Relaxed structures: amorphous Co43B21Ta19Fe17

A learned potential made each cell by melting and quenching, and DFT then relaxed it at 0 K.

A cell of the glass, with its volume free (B21Co42Fe17Ta19), relaxed in r2SCAN:
99
Lattice="10.324 0 0 0 10.324 0 0 0 10.324" pbc="T T T"
B 9.329 8.315 0.032
Fe 8.275 6.619 0.105
Co 6.329 0.679 0.166
Co 0.208 3.415 0.365
B 10.076 5.308 0.355
Co 2.21 0.084 0.456
B 2.29 3.667 0.635
Ta 4.776 8.998 0.624
Ta 4.22 2.032 0.811
Co 1.679 5.532 0.786
Co 6.002 6.748 0.918
Co 1.992 8.038 1.051
B 8.129 0.628 1.192
Ta 8.191 4.382 1.268
Co 3.825 6.456 1.308
Co 7.575 8.894 1.269
Co 9.968 9.662 1.444
Fe 5.53 4.453 1.591
Co 1.887 2.113 1.773
Co 6.896 2.292 1.923
Ta 9.96 6.992 2.021
Co 9.625 1.854 2.075
Fe 3.261 4.357 2.343
B 0.987 0.488 2.394
Co 5.532 0.351 2.508
Fe 3.218 10.285 2.505
B 1.935 6.335 2.598
Fe 7.388 6.583 2.735
Ta 0.685 4.22 2.814
Co 5.628 8.434 3.11
B 8.411 3.078 3.203
Co 3.33 7.801 3.171
Co 7.846 0.57 3.267
Fe 1.251 8.902 3.291
Co 5.135 6.072 3.37
Co 8.684 8.701 3.384
Ta 4.665 2.53 3.619
Co 6.768 4.178 3.685
Fe 9.071 4.973 3.929
Fe 10.006 0.215 4.133
Ta 1.912 1.89 4.267
B 7.152 2.237 4.257
B 8.857 6.939 4.276
Co 0.636 6.642 4.445
Fe 9.604 2.549 4.682
Ta 2.859 5.527 4.72
B 7.414 5.815 4.873
Fe 6.99 7.9 4.899
Fe 6.265 0.385 5.027
B 2.321 7.877 5.04
Ta 3.645 9.846 4.95
B 8.044 9.756 5.023
Co 4.466 7.373 5.368
Fe 5.456 5.015 5.459
Co 1.247 9.597 5.593
B 3.826 1.727 5.73
Fe 5.756 2.532 5.829
Co 9.361 8.557 5.851
B 0.334 1.307 5.966
Ta 0.636 4.263 6.023
B 5.52 8.946 5.967
Co 9.157 6.168 6.113
Co 8.575 0.941 6.195
Ta 7.969 3.814 6.187
Fe 3.511 3.656 6.276
Co 4.823 0.34 7
Co 2.123 1.521 6.956
Ta 1.141 7.135 7.043
Ta 6.909 6.698 7.105
Co 7.11 9.353 7.07
Co 4.229 5.909 7.302
B 2.418 5.144 7.376
Co 0.053 10.224 7.511
Co 2.418 9.395 7.629
Co 5.841 4.14 7.656
B 2.189 3.403 7.801
Ta 6.783 1.621 7.995
Ta 4.585 8.22 7.995
Ta 9.942 2.43 8.104
Co 4.277 2.469 8.13
Co 9.108 7.894 8.138
Ta 9.208 5.282 8.441
B 7.721 3.581 8.638
B 1.547 0.613 8.73
B 5.994 9.892 8.847
Co 1.171 4.692 8.896
Fe 3.852 0.406 9.1
Fe 2.644 6.872 9.186
Co 6.608 5.458 9.346
Co 6.746 8.065 9.293
Ta 8.438 10.086 9.252
Fe 0.761 9.055 9.392
Co 2.159 2.342 9.462
Ta 3.872 4.627 9.569
B 2.928 8.856 9.583
Co 0.341 6.91 9.733
Co 6.121 3.161 9.98
Co 0.186 1.123 10.241
Co 8.342 2.216 10.183

A cell of the glass, with its volume free (B21Co44Fe17Ta19), relaxed in r2SCAN:
101
Lattice="10.4062 0 0 0 10.4062 0 0 0 10.4062" pbc="T T T"
Fe 5.912 1.731 0.008
Ta 8.487 9.682 0.005
Co 9.594 6.823 0.148
B 1.222 6.993 0.204
B 9.667 4.687 0.319
Ta 5.342 5.913 0.378
Co 0.537 8.911 0.431
Co 6.012 9.638 0.421
Fe 3.074 2.407 0.664
Ta 8.168 2.895 0.788
B 3.913 9.5 0.821
B 3.38 4.491 0.874
Co 2.221 0.257 1.107
Fe 10.221 0.895 1.134
Co 1.251 5 1.103
Co 2.652 8.011 1.291
Fe 5.171 3.524 1.619
B 8.892 5.537 1.673
Co 4.735 0.628 1.796
Ta 7.569 7.41 1.865
Co 5.104 8.034 1.855
Co 1.158 2.421 2.076
Co 7.252 4.53 2.341
Fe 3.369 6.068 2.319
Ta 0.182 7.195 2.435
Co 9.362 9.747 2.511
Fe 9.961 4.102 2.612
Co 7.056 10.129 2.589
Co 1.401 9.437 2.784
Fe 6.355 1.96 2.9
Co 3.035 3.78 2.88
Co 5.752 5.97 3.109
Fe 3.838 9.21 3.327
Ta 3.005 1.28 3.494
Ta 8.771 2.033 3.573
B 5.339 0.482 3.9
B 4.484 7.196 3.912
Co 8.654 8.012 3.928
Co 2.379 7.388 4.002
Co 0.443 0.548 4.2
Ta 8.528 5.626 4.243
B 10.358 9.011 4.237
Fe 0.906 2.724 4.313
Ta 1.187 5.177 4.272
Fe 6.304 3.772 4.356
Ta 6.29 8.675 4.577
Co 3.714 5.337 4.735
B 2.793 3.394 4.916
Co 8.676 10.062 5.036
Co 4.598 2.378 5.06
Co 2.24 9.513 5.072
B 9.79 3.793 5.186
Co 0.28 7.32 5.199
Ta 5.969 5.918 5.695
Fe 4.512 10.352 5.678
Ta 6.849 1.295 5.797
Co 3.927 7.8 5.75
Co 9.675 1.829 5.899
Co 7.926 3.734 6.243
Ta 2.233 1.458 6.301
Co 8.429 7.69 6.308
B 1.929 7.96 6.414
Co 1.343 3.781 6.513
Co 9.91 5.39 6.509
B 7.346 9.481 6.498
B 5.884 3.425 6.615
Ta 0.295 9.619 6.579
Fe 3.85 3.948 6.702
B 7.97 5.67 6.71
Co 2.064 6.047 6.654
B 0.343 7.206 7.2
Co 5.959 8.132 7.261
B 8.502 2.211 7.496
Fe 8.696 0.132 7.641
Co 4.615 1.762 7.564
Ta 3.297 9.455 7.644
Co 0.098 2.407 7.927
Ta 4.227 6.417 7.927
Co 6.429 5.028 8.133
B 7.844 8.663 8.069
Co 6.756 2.602 8.343
B 2.682 4.665 8.26
Co 8.534 6.461 8.396
Ta 6.166 10.33 8.419
Co 2.364 2.593 8.58
Co 8.804 4.027 8.641
Co 1.7 7.885 8.674
Co 9.766 8.382 8.668
Ta 0.596 5.417 8.843
Ta 0.935 0.368 9.129
Fe 4.428 3.755 9.298
Co 8.879 1.52 9.426
Fe 6.801 7.664 9.596
Co 3.9 0.552 9.663
Co 4.32 8.244 9.669
B 2.294 4.111 9.924
B 6.396 3.877 9.985
Fe 2.951 6.064 10.029
B 2.564 9.293 10.005
Fe 0.414 2.963 10.251
Co 7.704 5.362 10.354

A cell of the glass, with its volume free (B21Co42Fe17Ta19), relaxed in r2SCAN:
99
Lattice="10.3354 0 0 0 10.3354 0 0 0 10.3354" pbc="T T T"
Ta 8.582 0.825 0.16
Co 7.47 3.403 0.41
Fe 2.186 7.848 0.419
Ta 5.795 1.36 0.616
B 0.127 7.324 0.611
Co 6.288 9.17 0.633
Co 4.398 3.717 1.03
Co 10.19 9.263 1.046
B 1.657 9.889 1.023
Co 1.117 5.422 1.087
Co 4.422 7.552 1.05
B 5.046 5.576 1.445
Ta 0.013 3.243 1.526
B 4.611 9.842 1.528
Ta 2.776 1.488 1.654
Ta 6.962 6.939 1.743
B 2.394 3.829 1.987
B 6.339 4.453 2.024
Co 3.256 5.663 2.209
Co 10.074 0.965 2.302
Fe 8.466 4.793 2.331
Co 7.966 9.624 2.288
Co 9.276 7.386 2.377
Co 1.363 7.285 2.46
Co 2.986 9.35 2.554
Ta 7.668 2.168 2.67
B 10.255 5.586 2.93
Co 5.06 0.687 3.03
Co 5.369 8.532 2.951
Ta 4.548 3.369 3.415
Co 5.4 6.028 3.424
Fe 0.61 9.278 3.371
Fe 1.487 2.559 3.62
Fe 1.701 4.954 3.711
B 3.41 1.427 3.909
B 9.707 2.29 3.942
Fe 3.2 7.316 3.902
B 8.874 6.017 3.993
B 8.933 8.719 4.015
B 0.376 0.828 4.188
Co 7.346 7.421 4.265
Fe 6.57 9.816 4.416
Co 8.738 0.46 4.49
Ta 7.156 4.48 4.472
Fe 0.308 7.066 4.532
Co 6.319 1.889 4.706
Co 2.114 0.327 4.785
B 5.3 7.527 4.753
Co 3.696 5.202 4.921
Co 4.183 9.262 4.941
Ta 10.076 4.362 5.348
B 1.975 6.268 5.467
Co 4.446 1.07 5.623
B 8.166 8.976 5.605
Ta 2.798 2.952 5.714
Fe 8.152 2.409 5.831
Fe 10.28 9.429 5.82
Fe 0.284 1.858 5.875
Fe 2.134 8.442 5.88
Fe 6.019 5.951 6.007
Fe 8.543 6.622 6.174
Co 3.977 7.111 6.381
Co 5.598 3.374 6.506
Co 7.066 0.255 6.596
Fe 6.346 8.262 6.581
B 4.119 4.687 6.698
Co 0.512 7.091 6.908
Ta 2.15 0.404 7.319
B 9.329 3.085 7.299
Co 2.304 5.424 7.254
Co 4.39 9.325 7.301
Co 8.68 8.693 7.539
Ta 9.413 0.785 7.774
Ta 7.549 4.497 7.78
Co 9.967 5.009 7.851
Ta 5.007 1.311 8.046
Ta 1.14 3.043 8.005
Co 5.017 5.57 8.112
Co 3.561 3.428 8.205
B 9.297 6.925 8.331
Co 2.69 7.817 8.295
Co 7.372 2.03 8.393
Co 7.183 6.977 8.471
Co 6.735 9.744 8.817
Ta 0.508 8.913 8.936
Co 5.04 7.758 9.024
B 2.634 1.691 9.183
Co 0.913 6.434 9.222
Co 5.624 3.47 9.251
Co 9.396 3.073 9.41
B 0.573 4.447 9.757
Ta 3.539 9.908 9.847
Ta 3.301 5.576 9.88
Co 0.837 1.025 10.049
B 3.988 2.315 9.992
Fe 6.235 5.497 10.123
Fe 8.418 8.247 10.108
Co 2.19 3.349 10.333
Ta 8.939 5.604 10.28

A cell of the glass, with its volume free (B21Co44Fe17Ta19), relaxed in r2SCAN:
101
Lattice="10.4037 0 0 0 10.4037 0 0 0 10.4037" pbc="T T T"
Co 0.689 6.81 0.005
Fe 4.587 1.182 0.071
Co 10.196 8.904 0.191
Ta 3.184 6.774 0.31
Ta 4.713 3.708 0.426
Fe 9.601 4.925 0.503
Ta 8.839 0.926 0.554
Co 3.791 9.291 0.644
Co 1.161 0.48 0.707
Co 8.017 3.334 0.845
Co 5.649 7.676 0.835
Co 2.576 2.489 0.946
Co 6.993 5.64 0.877
Co 0.218 2.825 1.037
Co 6.555 1.602 1.316
B 3.22 0.574 1.519
Co 7.97 8.807 1.51
Ta 1.642 4.894 1.79
B 9.987 9.879 1.897
Co 4.557 5.637 2.014
Ta 1.732 8.811 2.118
Ta 9.617 6.98 2.176
B 8.224 5.209 2.365
Ta 5.683 9.924 2.526
B 2.002 1.132 2.607
Co 4.341 1.931 2.652
B 8.264 2.119 2.651
B 3.904 3.871 2.828
B 2.709 6.625 2.756
Fe 4.115 7.917 2.757
Co 10.364 1.268 2.87
Fe 9.611 3.792 2.9
Co 8.267 0.175 2.993
Ta 6.529 3.807 2.966
Ta 6.499 6.876 3.078
Co 1.76 2.997 3.31
Co 3.339 10.178 3.424
Co 10.107 8.978 3.642
Co 1.016 6.776 3.832
Co 6.519 1.511 3.864
B 4.794 5.026 3.87
B 0.553 4.873 3.99
Fe 2.665 4.899 4.416
B 3.025 6.99 4.512
Co 1.647 1.097 4.709
Co 8.543 2.546 4.716
Ta 8.697 5.523 4.667
B 6.249 5.179 4.831
Ta 7.783 8.896 4.761
Fe 9.844 0.447 5.099
Ta 4.761 8.52 5.051
Co 2.034 8.671 5.074
Co 5.09 0.493 5.293
Ta 4.838 3.18 5.341
B 2.328 2.9 5.357
Co 0.402 3.48 5.435
B 3.101 10.361 5.368
B 7.168 3.841 5.46
Co 4.478 5.812 5.639
Co 6.602 7.005 5.626
Fe 10.23 8.282 5.782
Fe 7.295 0.756 5.998
Ta 0.767 6.011 6.271
Co 3.289 1.57 6.544
Co 3.246 7.194 6.731
Co 1.264 10.276 6.801
Co 9.39 1.888 6.915
Fe 2.806 4.302 6.87
Co 8.748 4.272 6.897
Co 6.332 5.071 6.957
Co 8.933 9.743 7.008
B 1.625 8.285 7.147
Co 6.849 2.707 7.21
B 5.302 7.084 7.183
Fe 3.499 9.531 7.216
Ta 8.341 7.039 7.284
Co 6.427 9.091 7.306
Fe 1.311 2.291 7.413
B 0.248 3.998 7.46
Fe 5.25 0.859 7.847
Co 4.617 3.163 8.197
Co 0.009 8.033 8.293
Fe 7.781 1.01 8.503
Co 4.32 5.531 8.508
Co 2.019 6.648 8.486
Fe 10.019 5.549 8.642
Ta 0.053 0.339 8.805
Fe 2.763 1.169 8.936
Fe 6.476 6.992 8.914
Co 4.361 8.018 8.865
Co 9.755 3.041 9.097
Ta 7.253 4.4 9.096
Co 8.357 9.135 9.161
B 4.053 9.975 9.161
B 6.147 2.244 9.444
Ta 1.869 4.269 9.358
Co 2.021 9.014 9.369
B 1.155 2.125 9.812
Ta 6.239 9.693 9.994
Fe 8.56 7.033 10.084
B 5.315 5.909 10.249
